Relaxed structures from a DFT study of interstitial H at the C core of the basal 90° Shockley partial in SiC (P63mc)

They can include metastable forms and reference structures, such as a clean host or a free molecule. Learned potentials proposed many of the starting structures, and made any amorphous part.

The defect in the dipole's cell (C448HSi448, charge -1), relaxed in r2SCAN:
897
Lattice="19.5304 -20.1947 -1.4829 17.7455 20.1947 1.5496 0 0 12.3107" pbc="T T T"
C 7.028 -2.924 -0.051
Si 5.332 -2.234 -0.079
C 19.091 -17.972 -0.024
Si 20.89 -17.348 -0.019
C 20.976 -15.452 0.001
C 15.685 -15.425 -0.011
Si 17.459 -14.803 -0.002
Si 22.77 -14.828 0.009
C 17.497 -12.91 0.016
C 22.811 -12.922 0.029
Si 15.735 -12.277 0.014
Si 21.04 -12.288 0.025
Si 26.384 -12.316 0.048
C 10.43 -10.409 0.022
C 15.738 -10.399 0.029
C 21.053 -10.393 0.04
Si 13.965 -9.778 0.029
Si 19.274 -9.763 0.038
Si 24.619 -9.749 0.05
C 8.652 -7.938 0.01
C 13.948 -7.903 0.044
Si 10.425 -7.338 0.037
Si 15.706 -7.268 0.048
C 31.811 -5.321 0.028
Si 6.95 -4.809 -0.016
Si 28.182 -4.578 0.035
C 33.73 -2.815 -0.002
C 28.172 -2.604 0
Si 31.964 -2.152 -0.02
C 26.398 -10.397 0.052
C 19.257 -7.868 0.053
C 24.618 -7.832 0.062
C 29.973 -7.83 0.051
Si 21.028 -7.234 0.061
Si 26.402 -7.18 0.064
C 10.425 -5.492 0.058
C 15.667 -5.393 0.065
C 20.98 -5.343 0.078
C 26.388 -5.258 0.077
Si 12.166 -4.827 0.061
Si 17.412 -4.737 0.074
Si 22.747 -4.695 0.088
C 12.148 -2.975 0.091
C 17.319 -2.848 0.091
C 22.636 -2.801 0.116
Si 10.4 -2.35 0.112
Si 15.53 -2.237 0.091
Si 20.81 -2.19 0.106
Si 26.232 -2.076 0.128
C 15.36 -0.35 0.094
C 20.598 -0.306 0.125
Si 13.552 0.239 0.1
Si 18.793 0.317 0.108
C 10.39 -0.571 0.25
Si 24.055 0.37 0.187
C 25.848 -0.22 0.295
C 29.618 -0.196 1.302
C 7.962 -0.407 1.42
C 2.888 -0.318 1.433
Si 4.709 0.291 1.403
Si 31.407 0.385 1.427
Si 18.237 -17.335 1.517
C 23.645 -15.47 1.547
C 18.322 -15.443 1.534
Si 14.83 -14.776 1.531
Si 20.105 -14.814 1.542
C 14.855 -12.894 1.55
Si 13.09 -12.268 1.55
Si 7.774 -7.324 1.541
C 7.788 -5.466 1.53
C 4.425 -2.868 1.47
C 30.997 -2.762 1.532
Si 7.873 -2.297 1.499
Si 2.7 -2.212 1.468
Si 34.663 -2.188 1.532
Si 29.209 -2.053 1.5
H 11.837 -0.303 1.535
C 34.867 -0.294 1.495
Si 36.669 0.331 1.512
C 4.911 2.183 1.457
C 31.581 2.274 1.5
Si 6.751 2.768 1.466
Si 33.355 2.881 1.517
Si 28.165 3.024 1.524
C 6.804 4.68 1.505
C 28.178 4.872 1.54
Si 29.947 5.454 1.539
C 12.204 9.768 1.548
Si 10.429 10.431 1.542
Si 15.774 10.4 1.549
C 15.799 12.304 1.531
C 21.105 12.291 1.539
Si 17.584 12.929 1.531
Si 22.879 12.905 1.542
Si 12.242 12.969 1.528
C 17.642 14.822 1.513
C 22.919 14.784 1.524
Si 14.097 15.481 1.507
Si 19.433 15.453 1.511
C 19.545 17.348 1.484
Si 17.802 17.994 1.481
C 20.149 -12.915 1.56
C 25.483 -12.942 1.582
Si 18.382 -12.285 1.558
Si 23.709 -12.295 1.573
C 13.088 -10.404 1.565
C 18.39 -10.398 1.574
C 23.725 -10.389 1.585
Si 11.314 -9.797 1.563
Si 16.616 -9.768 1.573
Si 21.943 -9.756 1.583
Si 27.291 -9.751 1.594
C 11.307 -7.937 1.574
C 16.596 -7.882 1.589
C 21.933 -7.853 1.597
C 27.298 -7.821 1.6
Si 13.062 -7.295 1.587
Si 18.359 -7.248 1.595
Si 23.711 -7.211 1.604
Si 29.081 -7.175 1.588
C 13.038 -5.428 1.609
C 18.31 -5.362 1.614
C 23.673 -5.312 1.622
C 29.094 -5.239 1.576
Si 9.546 -4.857 1.584
Si 14.784 -4.778 1.611
Si 20.067 -4.718 1.621
Si 30.924 -4.664 1.564
Si 25.452 -4.647 1.627
C 9.557 -3.009 1.626
C 14.725 -2.907 1.635
C 19.957 -2.826 1.643
Si 12.961 -2.324 1.63
Si 18.151 -2.209 1.638
C 10.33 2.053 1.624
C 15.943 2.189 1.627
C 21.255 2.229 1.635
C 26.431 2.392 1.634
Si 12.228 2.658 1.617
Si 17.702 2.829 1.623
Si 22.99 2.879 1.638
C 12.2 4.609 1.588
C 17.614 4.719 1.6
C 22.923 4.764 1.606
Si 8.613 5.284 1.554
Si 13.995 5.292 1.589
Si 19.378 5.363 1.6
Si 24.665 5.437 1.593
C 8.629 7.218 1.551
C 13.98 7.214 1.571
C 19.339 7.256 1.58
C 24.644 7.307 1.576
C 29.953 7.323 1.558
Si 12.197 7.85 1.563
Si 17.555 7.873 1.574
Si 22.87 7.901 1.578
Si 28.18 7.929 1.561
C 17.55 9.766 1.556
C 22.859 9.774 1.564
Si 21.092 10.403 1.557
Si 26.399 10.394 1.567
C 25.361 -2.747 1.663
Si 23.498 -2.157 1.661
C 12.904 -0.48 1.672
C 17.956 -0.324 1.651
C 23.232 -0.279 1.712
Si 9.725 0.184 1.699
Si 16.143 0.294 1.653
Si 21.432 0.337 1.669
Si 26.627 0.547 1.877
Si 28.831 0.55 2.805
Si 7.21 0.239 2.932
C 6.988 -2.963 3.021
Si 5.295 -2.252 3.018
C 5.436 -0.354 2.986
C 32.23 -0.265 2.98
Si 2.043 0.319 2.986
Si 34.027 0.347 3.029
C 7.591 2.126 3.038
C 2.221 2.211 3.002
C 29.006 2.397 3.042
Si 4.035 2.826 3.005
Si 30.764 2.945 3.046
Si 5.919 5.335 3.047
C 14.973 14.836 3.049
Si 16.775 15.462 3.047
C 16.887 17.36 3.025
C 19.09 -17.972 3.056
Si 20.887 -17.347 3.063
C 20.975 -15.452 3.08
C 15.685 -15.425 3.067
Si 17.458 -14.803 3.075
Si 22.768 -14.826 3.089
C 17.497 -12.91 3.093
C 22.811 -12.92 3.107
Si 15.735 -12.277 3.092
Si 21.039 -12.288 3.103
Si 26.383 -12.314 3.128
C 10.429 -10.408 3.099
C 15.737 -10.399 3.108
C 21.053 -10.392 3.118
C 26.398 -10.396 3.131
Si 13.965 -9.778 3.107
Si 19.274 -9.763 3.116
Si 24.619 -9.748 3.128
C 8.651 -7.937 3.084
C 13.948 -7.903 3.123
C 19.257 -7.868 3.132
C 24.619 -7.831 3.14
C 29.973 -7.829 3.128
Si 10.421 -7.332 3.106
Si 15.706 -7.266 3.132
Si 21.028 -7.233 3.139
Si 26.402 -7.18 3.142
C 10.411 -5.48 3.123
C 31.812 -5.321 3.106
Si 6.932 -4.83 3.055
Si 12.14 -4.8 3.141
Si 28.182 -4.578 3.112
C 33.731 -2.815 3.076
C 28.173 -2.604 3.077
Si 31.965 -2.153 3.058
C 34.198 2.237 3.054
Si 9.473 2.7 3.147
C 9.496 4.631 3.121
C 14.926 4.692 3.133
C 20.278 4.738 3.143
C 25.546 4.836 3.133
C 30.809 4.818 3.073
Si 11.302 5.27 3.119
Si 16.701 5.342 3.132
Si 22.032 5.385 3.14
Si 27.3 5.472 3.089
C 11.304 7.204 3.102
C 16.667 7.243 3.114
C 21.997 7.271 3.119
C 27.295 7.332 3.098
Si 9.525 7.857 3.091
Si 14.877 7.857 3.106
Si 20.22 7.885 3.115
Si 25.521 7.922 3.111
C 9.536 9.784 3.082
C 14.879 9.761 3.089
C 20.209 9.769 3.098
C 25.513 9.782 3.106
Si 13.103 10.407 3.084
Si 18.438 10.401 3.091
Si 23.741 10.399 3.1
C 13.126 12.322 3.069
C 18.458 12.298 3.073
C 23.745 12.274 3.085
Si 14.918 12.939 3.066
Si 20.235 12.922 3.074
C 20.287 14.81 3.055
Si 22.07 15.433 3.054
C 15.664 -5.39 3.154
C 20.98 -5.342 3.157
C 26.388 -5.258 3.155
Si 17.408 -4.735 3.157
Si 22.747 -4.695 3.166
C 12.083 -2.909 3.166
C 17.308 -2.844 3.178
C 22.636 -2.801 3.195
Si 10.302 -2.356 3.204
Si 15.514 -2.23 3.18
Si 20.81 -2.189 3.186
Si 26.233 -2.076 3.205
C 15.312 -0.345 3.212
C 20.597 -0.305 3.204
Si 13.475 0.251 3.236
Si 18.792 0.318 3.189
C 13.224 2.136 3.166
C 18.613 2.211 3.166
C 23.871 2.262 3.183
Si 15.005 2.797 3.154
Si 20.361 2.851 3.168
Si 25.571 2.975 3.171
Si 24.057 0.371 3.265
C 25.85 -0.22 3.373
C 9.732 -0.541 3.527
C 8.204 -0.553 4.257
C 29.618 -0.196 4.38
C 2.86 -0.318 4.54
Si 4.66 0.3 4.527
Si 31.407 0.385 4.505
C 17.982 19.889 4.536
Si 18.235 -17.334 4.595
C 23.641 -15.463 4.63
C 18.321 -15.442 4.612
Si 14.83 -14.776 4.608
Si 20.103 -14.813 4.62
C 14.855 -12.894 4.627
C 20.148 -12.914 4.638
Si 13.09 -12.268 4.627
Si 18.381 -12.285 4.636
C 13.087 -10.403 4.641
Si 11.313 -9.795 4.638
C 11.303 -7.933 4.646
Si 7.77 -7.335 4.619
C 7.78 -5.48 4.606
Si 30.925 -4.663 4.642
C 4.412 -2.88 4.562
C 30.997 -2.762 4.609
Si 7.863 -2.385 4.552
Si 2.69 -2.215 4.558
Si 34.662 -2.189 4.611
Si 29.21 -2.052 4.577
C 34.866 -0.294 4.575
Si 36.667 0.331 4.594
C 4.892 2.193 4.553
C 31.581 2.274 4.578
Si 6.732 2.791 4.568
Si 33.355 2.881 4.594
Si 28.165 3.024 4.602
C 6.796 4.694 4.596
C 28.178 4.872 4.617
Si 8.61 5.291 4.644
Si 29.947 5.454 4.617
C 8.628 7.223 4.633
C 13.988 7.229 4.649
C 29.953 7.323 4.635
Si 12.199 7.851 4.639
Si 17.556 7.874 4.65
Si 28.18 7.929 4.638
C 12.204 9.77 4.624
C 17.549 9.766 4.632
C 22.858 9.773 4.64
Si 10.429 10.432 4.619
Si 15.774 10.399 4.625
Si 21.09 10.401 4.634
Si 26.399 10.394 4.643
C 15.798 12.303 4.608
C 21.101 12.287 4.616
Si 17.583 12.928 4.608
Si 22.873 12.898 4.619
Si 12.242 12.969 4.605
C 17.64 14.821 4.591
C 22.906 14.772 4.602
Si 14.097 15.481 4.584
Si 19.431 15.452 4.59
C 19.542 17.349 4.566
Si 17.8 17.993 4.561
C 25.481 -12.938 4.663
Si 23.707 -12.293 4.652
C 18.39 -10.397 4.651
C 23.724 -10.388 4.663
Si 16.616 -9.768 4.651
Si 21.943 -9.756 4.661
Si 27.291 -9.749 4.672
C 16.597 -7.882 4.668
C 21.933 -7.852 4.675
C 27.298 -7.82 4.678
Si 13.057 -7.29 4.658
Si 18.359 -7.247 4.673
Si 23.711 -7.211 4.681
Si 29.081 -7.174 4.666
C 13.023 -5.417 4.677
C 18.31 -5.361 4.692
C 23.674 -5.312 4.699
C 29.094 -5.239 4.653
Si 9.545 -4.893 4.67
Si 14.76 -4.754 4.687
Si 20.066 -4.717 4.7
Si 25.452 -4.647 4.704
C 9.553 -3.063 4.727
C 14.662 -2.863 4.71
C 19.955 -2.824 4.721
C 25.362 -2.747 4.741
Si 12.867 -2.261 4.721
Si 18.148 -2.205 4.717
Si 23.5 -2.157 4.738
C 17.953 -0.319 4.731
Si 16.138 0.301 4.734
Si 21.436 0.339 4.746
C 10.487 2.1 4.708
C 15.94 2.195 4.7
C 21.257 2.23 4.711
C 26.431 2.392 4.712
Si 12.29 2.754 4.696
Si 17.702 2.833 4.698
Si 22.991 2.88 4.715
C 12.229 4.661 4.665
C 17.614 4.723 4.676
C 22.924 4.764 4.683
Si 14.012 5.318 4.667
Si 19.378 5.364 4.676
Si 24.665 5.437 4.67
C 19.339 7.257 4.656
C 24.644 7.307 4.653
Si 22.87 7.901 4.654
C 12.562 -0.383 4.778
C 23.234 -0.278 4.789
Si 10.665 0.202 4.904
Si 26.628 0.547 4.954
Si 7.462 0.21 5.879
Si 28.832 0.55 5.882
C 5.583 -0.355 6.003
C 19.087 -17.97 6.135
Si 20.884 -17.343 6.142
C 15.684 -15.425 6.144
Si 6.934 -4.845 6.137
C 6.999 -2.978 6.103
Si 5.32 -2.251 6.085
Si 31.964 -2.152 6.136
C 32.229 -0.265 6.058
Si 2.033 0.322 6.078
Si 34.026 0.347 6.108
C 7.662 2.113 6.076
C 2.215 2.215 6.087
C 34.196 2.238 6.132
C 29.006 2.397 6.119
Si 4.029 2.834 6.091
Si 30.764 2.945 6.124
Si 5.916 5.341 6.132
C 13.125 12.323 6.147
Si 14.919 12.939 6.144
C 14.973 14.836 6.127
C 20.283 14.806 6.134
Si 22.064 15.423 6.136
Si 16.775 15.462 6.126
C 16.886 17.36 6.105
C 20.972 -15.449 6.159
Si 17.458 -14.802 6.153
Si 22.765 -14.823 6.168
C 17.496 -12.909 6.171
C 22.809 -12.918 6.186
Si 15.734 -12.276 6.17
Si 21.038 -12.286 6.181
Si 26.385 -12.313 6.206
C 10.43 -10.409 6.175
C 15.736 -10.398 6.185
C 21.052 -10.392 6.196
C 26.399 -10.395 6.209
Si 13.963 -9.776 6.183
Si 19.274 -9.762 6.194
Si 24.62 -9.748 6.206
C 8.65 -7.942 6.163
C 13.945 -7.899 6.195
C 19.258 -7.867 6.209
C 24.619 -7.831 6.218
C 29.973 -7.828 6.206
Si 10.423 -7.344 6.187
Si 15.702 -7.26 6.205
Si 21.028 -7.233 6.216
Si 26.402 -7.179 6.22
C 10.415 -5.497 6.207
C 15.655 -5.378 6.223
C 20.981 -5.342 6.234
C 26.389 -5.258 6.233
C 31.812 -5.321 6.184
Si 12.144 -4.811 6.223
Si 17.403 -4.73 6.23
Si 22.748 -4.694 6.243
Si 28.183 -4.578 6.19
C 17.294 -2.839 6.249
C 33.73 -2.815 6.155
C 28.173 -2.604 6.155
Si 15.494 -2.222 6.25
C 13.245 2.165 6.242
C 18.615 2.214 6.24
Si 9.534 2.69 6.216
Si 15.02 2.809 6.234
Si 20.363 2.853 6.244
Si 25.571 2.975 6.248
C 9.518 4.628 6.194
C 14.935 4.704 6.211
C 20.279 4.739 6.22
C 25.546 4.836 6.211
C 30.809 4.818 6.151
Si 11.314 5.287 6.199
Si 16.708 5.348 6.211
Si 22.032 5.386 6.217
Si 27.3 5.472 6.167
C 11.307 7.215 6.181
C 16.671 7.248 6.192
C 21.998 7.272 6.197
C 27.295 7.332 6.176
Si 9.527 7.862 6.17
Si 14.882 7.865 6.185
Si 20.22 7.885 6.192
Si 25.521 7.921 6.188
C 9.536 9.787 6.16
C 14.881 9.766 6.167
C 20.208 9.768 6.175
C 25.513 9.782 6.183
Si 13.103 10.409 6.161
Si 18.437 10.401 6.169
Si 23.74 10.395 6.177
C 18.456 12.296 6.151
C 23.741 12.267 6.162
Si 20.233 12.919 6.152
C 12.089 -2.93 6.259
C 22.637 -2.801 6.272
Si 10.32 -2.393 6.296
Si 20.812 -2.188 6.261
Si 26.233 -2.076 6.283
C 15.271 -0.338 6.267
C 20.602 -0.304 6.279
Si 13.426 0.271 6.296
Si 18.799 0.322 6.261
Si 24.058 0.371 6.342
C 23.871 2.262 6.261
C 25.851 -0.22 6.45
C 9.899 -0.561 6.59
C 8.305 -0.548 7.296
C 29.617 -0.196 7.458
C 4.43 -2.872 7.634
Si 7.897 -2.381 7.62
Si 2.706 -2.213 7.63
C 2.913 -0.317 7.598
Si 4.747 0.295 7.567
Si 31.405 0.385 7.583
C 4.922 2.189 7.615
Si 6.77 2.769 7.623
Si 17.797 17.993 7.643
C 17.976 19.889 7.624
Si 18.233 -17.333 7.673
C 23.646 -15.467 7.701
C 18.32 -15.441 7.69
Si 14.83 -14.776 7.686
Si 20.102 -14.811 7.698
C 14.855 -12.895 7.705
C 20.147 -12.913 7.716
C 25.482 -12.942 7.737
Si 13.09 -12.269 7.705
Si 18.38 -12.284 7.714
Si 23.709 -12.294 7.729
C 13.088 -10.405 7.718
C 18.389 -10.396 7.728
C 23.725 -10.389 7.74
Si 11.314 -9.8 7.717
Si 16.615 -9.767 7.727
Si 21.943 -9.756 7.738
Si 27.292 -9.748 7.75
C 11.306 -7.94 7.726
C 16.595 -7.879 7.741
Si 7.771 -7.338 7.699
Si 13.059 -7.295 7.737
Si 18.359 -7.246 7.748
Si 29.081 -7.174 7.744
C 7.784 -5.485 7.687
C 29.094 -5.238 7.731
Si 30.924 -4.663 7.72
C 30.997 -2.762 7.687
Si 34.661 -2.188 7.689
Si 29.209 -2.052 7.655
C 34.863 -0.294 7.655
Si 36.662 0.332 7.674
C 31.581 2.274 7.656
Si 33.354 2.881 7.672
Si 28.165 3.024 7.68
C 6.81 4.681 7.664
C 12.237 4.669 7.744
C 28.178 4.872 7.695
Si 8.621 5.286 7.717
Si 14.02 5.325 7.745
Si 24.665 5.437 7.748
Si 29.947 5.454 7.694
C 8.631 7.221 7.709
C 13.991 7.235 7.727
C 19.341 7.258 7.735
C 24.645 7.307 7.731
C 29.953 7.322 7.713
Si 12.202 7.857 7.718
Si 17.558 7.876 7.729
Si 22.87 7.9 7.733
Si 28.18 7.929 7.716
C 12.206 9.773 7.703
C 17.55 9.768 7.711
C 22.858 9.772 7.719
Si 10.429 10.435 7.697
Si 15.775 10.402 7.704
Si 21.089 10.399 7.712
Si 26.399 10.391 7.721
C 15.798 12.305 7.687
C 21.1 12.285 7.694
Si 17.583 12.928 7.687
Si 22.873 12.892 7.698
Si 12.242 12.97 7.683
C 17.64 14.821 7.67
C 22.906 14.766 7.681
Si 14.097 15.481 7.662
Si 19.43 15.45 7.67
C 19.539 17.346 7.65
C 21.933 -7.853 7.752
C 27.298 -7.82 7.755
Si 23.711 -7.211 7.759
C 13.03 -5.425 7.755
C 18.309 -5.36 7.765
C 23.674 -5.312 7.777
Si 9.55 -4.905 7.753
Si 14.763 -4.755 7.765
Si 20.066 -4.717 7.774
Si 25.452 -4.647 7.782
C 9.568 -3.078 7.811
C 14.671 -2.864 7.788
C 19.955 -2.824 7.794
C 25.362 -2.747 7.818
Si 12.884 -2.261 7.804
Si 18.147 -2.204 7.786
Si 23.501 -2.157 7.815
C 17.955 -0.319 7.792
Si 16.142 0.304 7.789
Si 21.437 0.339 7.822
C 10.514 2.089 7.789
C 15.951 2.199 7.774
C 21.256 2.231 7.789
C 26.43 2.392 7.79
Si 12.31 2.763 7.777
Si 17.709 2.835 7.774
Si 22.991 2.88 7.793
C 17.619 4.725 7.754
C 22.924 4.765 7.761
Si 19.381 5.365 7.754
C 12.608 -0.378 7.864
C 23.235 -0.278 7.866
Si 10.725 0.187 8.026
Si 26.627 0.547 8.033
Si 7.516 0.21 8.962
Si 28.831 0.55 8.961
C 5.621 -0.353 9.073
C 32.228 -0.265 9.136
Si 2.057 0.322 9.139
C 7.685 2.111 9.147
C 19.091 -17.971 9.209
Si 20.889 -17.345 9.214
C 20.975 -15.45 9.234
C 15.684 -15.425 9.223
Si 17.458 -14.802 9.231
Si 22.769 -14.827 9.242
C 17.497 -12.91 9.249
Si 15.735 -12.277 9.247
C 8.651 -7.941 9.243
Si 6.945 -4.833 9.215
C 7.024 -2.96 9.179
C 33.729 -2.815 9.233
C 28.172 -2.604 9.233
Si 5.341 -2.245 9.159
Si 31.963 -2.152 9.214
Si 34.023 0.348 9.186
C 2.225 2.215 9.156
C 34.195 2.238 9.211
C 29.006 2.397 9.197
Si 4.042 2.828 9.156
Si 30.764 2.945 9.202
C 30.809 4.818 9.228
Si 5.922 5.334 9.201
Si 27.301 5.472 9.245
Si 9.528 7.863 9.246
C 9.537 9.788 9.237
C 14.881 9.767 9.246
Si 13.104 10.41 9.24
Si 18.438 10.401 9.248
C 13.125 12.323 9.225
C 18.457 12.297 9.229
C 23.742 12.266 9.241
Si 14.919 12.939 9.223
Si 20.235 12.92 9.23
C 14.973 14.836 9.205
C 20.288 14.807 9.212
Si 22.071 15.427 9.213
Si 16.774 15.461 9.205
C 16.884 17.359 9.184
C 22.81 -12.921 9.262
Si 21.039 -12.287 9.259
Si 26.385 -12.314 9.281
C 10.43 -10.409 9.254
C 15.738 -10.4 9.262
C 21.053 -10.392 9.273
C 26.398 -10.396 9.285
Si 13.965 -9.779 9.26
Si 19.274 -9.763 9.271
Si 24.62 -9.749 9.283
C 13.949 -7.905 9.272
C 19.257 -7.867 9.285
C 24.619 -7.832 9.295
C 29.973 -7.829 9.284
Si 10.426 -7.348 9.267
Si 15.704 -7.263 9.281
Si 21.028 -7.233 9.293
Si 26.402 -7.18 9.298
C 10.422 -5.505 9.286
C 15.662 -5.383 9.297
C 20.98 -5.342 9.31
C 26.388 -5.258 9.311
C 31.811 -5.321 9.262
Si 12.152 -4.819 9.3
Si 17.408 -4.733 9.306
Si 22.747 -4.695 9.32
Si 28.182 -4.578 9.268
C 12.108 -2.941 9.333
C 17.308 -2.842 9.322
C 22.637 -2.801 9.348
Si 15.515 -2.225 9.322
Si 20.812 -2.189 9.336
C 15.328 -0.339 9.326
Si 13.512 0.271 9.349
Si 18.798 0.32 9.333
C 13.267 2.167 9.316
C 18.614 2.213 9.319
C 23.87 2.262 9.339
Si 9.56 2.688 9.294
Si 15.031 2.814 9.312
Si 20.362 2.852 9.323
Si 25.571 2.975 9.326
C 9.525 4.629 9.268
C 14.942 4.708 9.289
C 20.279 4.739 9.299
C 25.546 4.836 9.288
Si 11.32 5.29 9.277
Si 16.712 5.35 9.289
Si 22.032 5.385 9.296
C 11.309 7.217 9.259
C 16.673 7.249 9.27
C 21.998 7.271 9.275
C 27.296 7.332 9.253
Si 14.884 7.866 9.264
Si 20.22 7.885 9.272
Si 25.521 7.921 9.267
C 20.208 9.769 9.255
C 25.513 9.78 9.261
Si 23.74 10.394 9.256
Si 10.344 -2.393 9.377
Si 26.233 -2.076 9.361
C 20.601 -0.305 9.353
Si 24.056 0.371 9.421
C 25.849 -0.22 9.529
C 9.965 -0.554 9.668
C 8.34 -0.534 10.406
C 29.617 -0.195 10.536
Si 4.749 0.295 10.632
Si 18.236 -17.334 10.749
C 4.435 -2.869 10.704
Si 7.929 -2.361 10.706
Si 2.709 -2.211 10.702
Si 29.209 -2.052 10.733
C 2.914 -0.316 10.666
C 34.867 -0.294 10.728
Si 36.669 0.332 10.745
Si 31.405 0.385 10.661
C 4.922 2.188 10.683
C 31.58 2.274 10.734
Si 6.766 2.766 10.689
C 6.81 4.68 10.734
C 17.642 14.821 10.747
Si 14.096 15.481 10.74
Si 19.433 15.452 10.746
C 19.545 17.348 10.722
Si 17.803 17.994 10.717
C 17.99 19.89 10.692
C 23.647 -15.471 10.777
C 18.322 -15.442 10.767
Si 14.83 -14.776 10.764
Si 20.105 -14.813 10.775
C 14.855 -12.894 10.783
C 20.148 -12.914 10.794
C 25.483 -12.944 10.813
Si 13.091 -12.269 10.783
Si 18.382 -12.285 10.791
Si 23.71 -12.296 10.805
C 13.089 -10.404 10.797
C 18.39 -10.397 10.806
C 23.725 -10.39 10.818
Si 11.314 -9.799 10.797
Si 16.616 -9.769 10.804
Si 21.943 -9.757 10.816
Si 27.291 -9.75 10.827
C 11.307 -7.939 10.807
C 16.597 -7.883 10.818
C 21.933 -7.853 10.83
C 27.298 -7.821 10.833
Si 7.772 -7.33 10.778
Si 13.063 -7.301 10.813
Si 18.359 -7.248 10.826
Si 23.711 -7.211 10.837
Si 29.081 -7.175 10.822
C 7.788 -5.474 10.767
C 13.04 -5.438 10.829
C 18.311 -5.362 10.842
C 29.094 -5.239 10.809
Si 9.559 -4.899 10.828
Si 14.773 -4.763 10.841
Si 30.924 -4.664 10.797
C 30.996 -2.762 10.765
Si 34.663 -2.188 10.765
Si 33.353 2.881 10.75
Si 28.165 3.024 10.757
C 12.243 4.669 10.821
C 17.617 4.723 10.834
C 22.923 4.764 10.839
C 28.178 4.872 10.773
Si 8.618 5.291 10.785
Si 14.021 5.323 10.823
Si 19.38 5.364 10.834
Si 24.665 5.437 10.826
Si 29.947 5.454 10.772
C 8.63 7.223 10.782
C 13.992 7.233 10.804
C 19.34 7.258 10.814
C 24.645 7.307 10.809
C 29.953 7.323 10.791
Si 12.202 7.854 10.797
Si 17.557 7.875 10.808
Si 22.87 7.9 10.811
Si 28.18 7.928 10.794
C 12.205 9.771 10.781
C 17.55 9.767 10.79
C 22.859 9.772 10.798
Si 10.429 10.433 10.775
Si 15.775 10.4 10.784
Si 21.091 10.401 10.791
Si 26.399 10.391 10.8
C 15.799 12.304 10.765
C 21.103 12.287 10.772
Si 17.584 12.928 10.765
Si 22.876 12.898 10.775
Si 12.242 12.969 10.762
C 22.914 14.773 10.757
C 23.673 -5.312 10.854
Si 20.068 -4.718 10.852
Si 25.452 -4.647 10.86
C 9.589 -3.082 10.883
C 14.7 -2.876 10.86
C 19.96 -2.826 10.872
C 25.361 -2.747 10.896
Si 12.921 -2.273 10.871
Si 18.155 -2.207 10.864
Si 23.498 -2.157 10.893
C 12.738 -0.391 10.876
C 17.969 -0.322 10.869
C 23.232 -0.279 10.945
Si 16.165 0.299 10.864
Si 21.432 0.338 10.901
C 10.537 2.096 10.861
C 15.947 2.193 10.858
C 21.255 2.229 10.867
C 26.43 2.392 10.868
Si 12.317 2.762 10.851
Si 17.706 2.833 10.856
Si 22.99 2.879 10.871
Si 10.904 0.188 11.061
Si 26.627 0.547 11.111
Si 28.831 0.55 12.039
C 5.585 -0.349 12.148
Si 7.494 0.219 12.084
C 32.23 -0.265 12.213
Si 2.051 0.32 12.208
C 7.66 2.125 12.219
C 2.225 2.213 12.231
Si 4.042 2.824 12.229
Si 34.027 0.347 12.261
C 34.197 2.238 12.287
C 29.006 2.397 12.275
Si 9.514 2.701 12.337
Si 30.764 2.945 12.28
C 9.511 4.636 12.332
C 30.809 4.818 12.306
Si 5.923 5.331 12.275
Si 27.3 5.472 12.323
C 11.307 7.208 12.337
C 16.668 7.244 12.349
C 27.295 7.332 12.331
Si 9.527 7.858 12.323
Si 14.879 7.858 12.344
Si 20.22 7.885 12.35
Si 25.521 7.921 12.345
C 9.536 9.784 12.314
C 14.88 9.762 12.326
C 20.209 9.77 12.333
C 25.513 9.781 12.34
Si 13.103 10.408 12.318
Si 18.438 10.402 12.326
Si 23.741 10.397 12.334
C 13.126 12.322 12.303
C 18.459 12.298 12.307
C 23.744 12.27 12.319
Si 14.919 12.939 12.301
Si 20.237 12.922 12.307
C 14.973 14.836 12.283
C 20.29 14.81 12.289
Si 22.074 15.433 12.288
Si 16.775 15.462 12.281
C 16.886 17.36 12.259
C 13.241 2.131 12.403
C 18.613 2.211 12.399
C 23.87 2.262 12.416
Si 15.013 2.799 12.397
Si 20.361 2.85 12.401
Si 25.571 2.975 12.404
C 14.93 4.694 12.368
C 20.278 4.737 12.377
C 25.546 4.836 12.366
Si 11.309 5.276 12.351
Si 16.704 5.343 12.369
Si 22.032 5.385 12.374
C 21.997 7.271 12.353
C 17.987 19.89 13.765
